Relaxed point defects in Cu2MgSnTe4 (I-42m)

Each is one defect in a periodic cell, named by the atoms that it adds and removes. Nearby atoms may have rearranged, and its site needn't be the most stable one. Unless it was free, the lattice is the bulk crystal's, which may come from another functional.

One Te vacancy (Cu16Mg8Sn8Te31), relaxed in r2SCAN+rVV10:
63
Lattice="-12.3947 0 0 0 -12.3947 0 18.592 18.592 12.2984" pbc="T T T"
Mg -0.003 -6.174 0.041
Sn -3.124 -3.124 0.042
Mg -6.174 -0.003 0.041
Te -4.656 -7.731 1.73
Te 1.599 -7.723 1.748
Te -7.731 -4.656 1.73
Te 1.506 -1.582 1.714
Te -1.582 1.506 1.714
Te -7.723 1.599 1.748
Te -1.539 -4.625 1.787
Te -4.625 -1.539 1.787
Cu 3.438 -0.33 2.709
Cu -0.33 3.438 2.709
Cu -3.114 -6.19 3.093
Cu 3.14 -6.175 3.133
Cu -6.19 -3.114 3.093
Cu -6.175 3.14 3.133
Cu -0.037 -3.052 3.171
Cu -3.052 -0.037 3.171
Te 1.55 -4.64 4.434
Te -4.64 1.55 4.434
Te -4.643 -4.643 4.462
Te 4.631 -1.617 4.494
Te -1.617 4.631 4.494
Te 4.579 4.579 4.483
Te -1.34 -1.34 4.554
Sn 0.463 0.463 5.985
Mg -2.987 -2.987 6.093
Mg 2.944 2.944 6.124
Sn 6.201 0.001 6.152
Mg 9.303 3.017 6.248
Sn 0.001 6.201 6.152
Sn 6.177 6.177 6.182
Mg 3.017 9.303 6.248
Te 10.91 1.466 7.841
Te 1.466 10.91 7.841
Te 4.594 1.522 7.861
Te 1.522 4.594 7.861
Te 7.724 4.616 7.903
Te 4.616 7.724 7.903
Te 10.816 7.737 7.858
Te 7.737 10.816 7.858
Cu 6.157 3.066 9.229
Cu 12.345 3.069 9.228
Cu 3.066 6.157 9.229
Cu 9.296 6.169 9.222
Cu 6.169 9.296 9.222
Cu 12.363 9.299 9.183
Cu 3.069 12.345 9.228
Cu 9.299 12.363 9.183
Te 7.732 7.732 10.546
Te 4.617 4.617 10.592
Te 10.863 4.664 10.597
Te 13.914 7.745 10.552
Te 10.833 10.833 10.56
Te 4.664 10.863 10.597
Te 7.745 13.914 10.552
Te 13.941 13.941 10.568
Mg 6.189 6.189 12.269
Sn 9.279 9.279 12.272
Sn 15.476 9.299 12.281
Mg 12.387 12.387 12.277
Sn 9.299 15.476 12.281
